Relaxed surfaces of Ba10CuB5N12 (P4/mmm)

Miller indices refer to the conventional cell with roughly a = 8.1 Å, c = 8.6 Å. A slab's termination, or an adsorbate's site, needn't be the most stable one. Unless it was free, the lattice is the bulk crystal's, which may come from another functional.

A (100) slab (10 B, 20 Ba, 2 Cu and 24 N atoms), relaxed in r2SCAN with the first 24 atoms held:
56
Lattice="8.1195 0 0 0 8.4715 0 0 0 32.0391" pbc="T T F"
N 4.06 4.236 12.697
Ba 0 0 14.047
N 2.716 0 14.047
B 4.06 0 14.047
N 5.404 0 14.047
N 0 2.464 14.047
Cu 0 4.236 14.047
B 4.06 4.236 14.047
N 0 6.008 14.047
N 4.06 4.236 15.397
Ba 1.972 2.118 16.02
Ba 6.147 2.118 16.02
Ba 1.972 6.353 16.02
Ba 6.147 6.353 16.02
N 0 0 16.763
B 0 0 18.107
B 4.06 0 18.107
N 4.06 1.36 18.107
B 0 4.236 18.107
N 1.35 4.236 18.107
Ba 4.06 4.236 18.107
N 6.77 4.236 18.107
N 4.06 7.112 18.107
N 0 0 19.451
Ba 6.369 1.738 8.379
Ba 1.751 6.733 8.379
N 0 0 8.706
B 0 0 10.045
B 0 4.236 10.041
Ba 4.06 4.236 9.975
B 4.06 0 10.057
N 4.322 1.332 10.057
N 6.823 3.849 10.072
N 1.296 4.622 10.072
N 3.798 7.139 10.057
N 0 0 11.379
Ba 1.757 2.17 11.928
Ba 6.363 6.302 11.928
Ba 5.964 2.113 12.263
Ba 2.156 6.359 12.263
Ba 1.909 1.947 19.961
Ba 6.21 6.524 19.961
Ba 6.105 2.196 20.462
Ba 2.015 6.275 20.462
N 4.06 4.236 20.679
N 0.331 2.483 22.038
B 4.06 4.236 22.016
N 7.789 5.988 22.038
B 4.06 0 22.104
N 2.733 0.233 22.093
N 5.387 8.238 22.093
Cu 0 4.236 22.169
Ba 0 0 22.568
N 4.06 4.236 23.35
Ba 2.335 2.436 23.686
Ba 5.785 6.036 23.686

A (100) slab (10 B, 20 Ba, 2 Cu and 24 N atoms), relaxed in r2SCAN with the first 28 atoms held:
56
Lattice="8.1195 0 0 0 8.4715 0 0 0 33.383" pbc="T T F"
N 4.06 4.236 13.31
Ba 1.972 2.118 13.932
Ba 6.147 2.118 13.932
Ba 1.972 6.353 13.932
Ba 6.147 6.353 13.932
N 0 0 14.676
B 0 0 16.02
B 4.06 0 16.02
N 4.06 1.36 16.02
B 0 4.236 16.02
N 1.35 4.236 16.02
Ba 4.06 4.236 16.02
N 6.77 4.236 16.02
N 4.06 7.112 16.02
N 0 0 17.364
Ba 1.972 2.118 18.107
Ba 6.147 2.118 18.107
Ba 1.972 6.353 18.107
Ba 6.147 6.353 18.107
N 4.06 4.236 18.729
Ba 0 0 20.079
N 2.716 0 20.079
B 4.06 0 20.079
N 5.404 0 20.079
N 0 2.464 20.079
Cu 0 4.236 20.079
B 4.06 4.236 20.079
N 0 6.008 20.079
Ba 4.022 4.541 7.44
B 0.016 4.274 8.263
N 1.345 4.533 8.344
N 6.811 4.009 8.352
N 4.275 6.91 8.353
B 4.024 8.244 8.417
N 3.734 1.064 8.632
Ba 5.753 2.094 9.943
Ba 1.903 2.466 9.919
Ba 6.215 5.936 10.031
Ba 2.315 6.336 10.121
N 4.054 4.188 10.609
Ba 8.113 0.013 11.768
B 4.058 4.205 11.964
N 8.107 2.454 12.104
N 0.028 6.028 12.1
B 4.059 8.463 12.144
N 5.408 8.458 12.111
Cu 0.013 4.236 12.193
N 2.713 8.453 12.197
N 4.06 4.271 21.43
Ba 2.003 2.235 21.93
Ba 6.118 2.236 21.93
Ba 1.973 6.287 21.908
Ba 6.145 6.288 21.908
N 0 7.596 22.945
B 0 0.417 23.32
N 0 1.752 23.404

A (001) slab (10 B, 20 Ba, 2 Cu and 24 N atoms), relaxed in r2SCAN with the first 32 atoms held:
56
Lattice="8.1195 0 0 0 8.1195 0 0 0 32.7429" pbc="T T F"
Ba 1.972 1.972 12.137
Ba 6.147 1.972 12.137
Ba 1.972 6.147 12.137
Ba 6.147 6.147 12.137
N 0 0 12.482
Cu 0 0 14.254
B 4.06 0 14.254
N 4.06 1.35 14.254
B 0 4.06 14.254
N 1.35 4.06 14.254
Ba 4.06 4.06 14.254
N 6.77 4.06 14.254
N 4.06 6.77 14.254
N 0 0 16.026
Ba 1.972 1.972 16.371
Ba 6.147 1.972 16.371
Ba 1.972 6.147 16.371
Ba 6.147 6.147 16.371
N 4.06 4.06 17.13
Ba 0 0 18.49
N 2.716 0 18.49
B 4.06 0 18.49
N 5.404 0 18.49
N 0 2.716 18.49
B 0 4.06 18.49
B 4.06 4.06 18.49
N 0 5.404 18.49
N 4.06 4.06 19.85
Ba 1.972 1.972 20.608
Ba 6.147 1.972 20.608
Ba 1.972 6.147 20.608
Ba 6.147 6.147 20.608
Ba 5.743 2.377 8.335
Ba 2.377 5.743 8.335
N 4.06 4.06 8.964
Ba 0 0 9.853
B 4.06 0 10.043
B 0 4.06 10.043
N 5.365 0.335 10.057
N 7.784 2.755 10.057
N 0.335 5.365 10.057
N 2.755 7.784 10.057
B 4.06 4.06 10.304
N 4.06 4.06 11.638
N 0 0 21.017
B 4.06 0 22.591
N 3.799 1.325 22.57
N 1.325 3.799 22.57
B 0 4.06 22.591
N 6.795 4.321 22.57
N 4.321 6.795 22.57
Ba 4.06 4.06 22.736
Cu 0 0 22.772
Ba 1.692 1.692 24.483
Ba 6.427 6.427 24.483
N 0 0 24.586

A (101) slab (10 B, 20 Ba, 2 Cu and 24 N atoms), relaxed in r2SCAN with the first 20 atoms held:
56
Lattice="8.1195 0 0 0 11.7342 0 0 0 27.5237" pbc="T T F"
N 0 2.377 11.843
N 4.06 4.288 11.814
N 4.06 8.24 11.847
N 0 10.453 12.099
Ba 0 0.498 13.804
N 2.716 0.498 13.804
B 4.06 0.498 13.804
N 5.404 0.498 13.804
Ba 1.972 3.392 13.846
Ba 6.147 3.392 13.846
B 0 6.365 13.804
N 1.35 6.365 13.804
Ba 4.06 6.365 13.804
N 6.77 6.365 13.804
Ba 1.972 9.338 13.762
Ba 6.147 9.338 13.762
N 0 2.276 15.509
N 4.06 4.49 15.76
N 4.06 8.441 15.794
N 0 10.353 15.764
Ba 7.821 5.958 7.882
Ba 4.315 0.579 8.066
B 0.225 0.214 8.221
N 1.585 0.328 8.236
N 2.455 5.934 8.171
B 3.773 6.258 8.179
N 6.999 0.104 8.279
N 5.039 6.712 8.279
Ba 2.175 8.942 8.339
Ba 6.188 9.195 8.325
Ba 1.895 3.224 8.62
N 0.028 7.914 9.404
N 3.925 2.265 10.028
N 4.15 10.187 9.962
N 8.112 4.419 10.085
Ba 5.932 6.189 10.841
Cu 0.019 9.186 10.81
B 4.022 3.279 10.927
B 4.122 9.217 10.917
Ba 2.111 0.226 11.045
Ba 6.271 0.505 10.959
B 8.078 3.402 10.975
Ba 1.793 6.362 10.979
B 0.071 9.194 16.44
B 3.98 9.562 16.533
B 4.216 3.47 16.629
Ba 6.032 0.344 16.671
Ba 2.151 0.697 16.821
Cu 7.901 3.498 16.783
Ba 6.078 6.685 16.799
Ba 1.702 6.126 16.967
N 0.104 7.999 17.01
N 3.95 10.718 17.192
N 4.395 2.458 17.494
N 7.509 4.801 17.977
Ba 5.995 3.503 19.237

A (110) slab (20 B, 40 Ba, 4 Cu and 48 N atoms), relaxed in r2SCAN with the first 40 atoms held:
112
Lattice="8.4715 0 0 0 22.9655 0 0 0 27.2827" pbc="T T F"
N 0 1.92 11.721
N 4.236 3.825 11.725
N 4.236 7.658 11.725
N 0 9.562 11.721
N 0 13.403 11.721
N 4.236 15.308 11.725
N 4.236 19.14 11.725
N 0 21.045 11.721
Ba 0 0 13.641
N 2.464 0 13.641
Cu 4.236 0 13.641
N 6.008 0 13.641
Ba 2.118 2.789 13.641
Ba 6.353 2.789 13.641
B 0 5.741 13.641
N 1.36 5.741 13.641
Ba 4.236 5.741 13.641
N 7.112 5.741 13.641
Ba 2.118 8.693 13.641
Ba 6.353 8.693 13.641
Ba 0 11.483 13.641
N 2.464 11.483 13.641
Cu 4.236 11.483 13.641
N 6.008 11.483 13.641
Ba 2.118 14.272 13.641
Ba 6.353 14.272 13.641
B 0 17.224 13.641
N 1.36 17.224 13.641
Ba 4.236 17.224 13.641
N 7.112 17.224 13.641
Ba 2.118 20.176 13.641
Ba 6.353 20.176 13.641
N 0 1.92 15.562
N 4.236 3.825 15.558
N 4.236 7.658 15.558
N 0 9.562 15.562
N 0 13.403 15.562
N 4.236 15.308 15.558
N 4.236 19.14 15.558
N 0 21.045 15.562
Ba 0 17.293 7.557
Ba 4.236 0.404 7.958
B 0 22.484 8.095
Ba 2.245 14.48 8.202
Ba 6.227 14.48 8.202
N 2.413 17.012 8.172
N 6.058 17.012 8.172
Cu 4.236 17.071 8.17
N 1.358 22.435 8.15
N 7.113 22.435 8.15
Ba 2.176 20.033 8.491
Ba 6.296 20.033 8.491
N 0 15.142 9.64
N 4.236 13.56 9.683
N 4.236 21.078 9.837
N 4.236 1.796 9.946
N 0 19.056 9.882
N 0 7.388 10.165
N 0 4.164 10.267
N 4.236 9.919 10.298
Ba 1.945 5.803 10.655
Ba 6.526 5.803 10.655
B 0 14.269 10.694
B 4.236 14.407 10.727
Ba 2.02 0.328 10.778
Ba 6.451 0.328 10.778
B 4.236 2.837 10.818
Ba 2.195 11.255 10.834
Ba 6.277 11.255 10.834
Ba 2.047 17.132 10.792
Ba 6.425 17.132 10.792
B 0 20.05 10.822
B 4.236 20.146 10.822
B 0 8.484 10.901
B 0 3.044 10.957
B 4.236 8.759 10.962
B 0 3.044 16.326
B 4.236 8.759 16.321
B 0 8.484 16.382
Ba 2.195 11.255 16.449
Ba 6.277 11.255 16.449
Ba 2.02 0.328 16.505
Ba 6.451 0.328 16.505
B 4.236 2.837 16.465
Ba 2.047 17.132 16.491
Ba 6.425 17.132 16.491
B 0 20.05 16.461
B 4.236 20.146 16.461
Ba 1.945 5.803 16.628
Ba 6.526 5.803 16.628
B 0 14.269 16.589
B 4.236 14.407 16.556
N 0 4.164 17.016
N 4.236 9.919 16.985
N 0 7.388 17.118
N 4.236 1.796 17.337
N 0 19.056 17.401
N 4.236 21.078 17.446
N 4.236 13.56 17.6
N 0 15.142 17.643
Ba 2.176 20.033 18.792
Ba 6.296 20.033 18.792
Ba 2.245 14.48 19.081
Ba 6.227 14.48 19.081
N 2.413 17.012 19.111
N 6.058 17.012 19.111
Cu 4.236 17.071 19.113
N 1.358 22.435 19.132
N 7.113 22.435 19.132
B 0 22.484 19.188
Ba 4.236 0.404 19.325
Ba 0 17.293 19.726
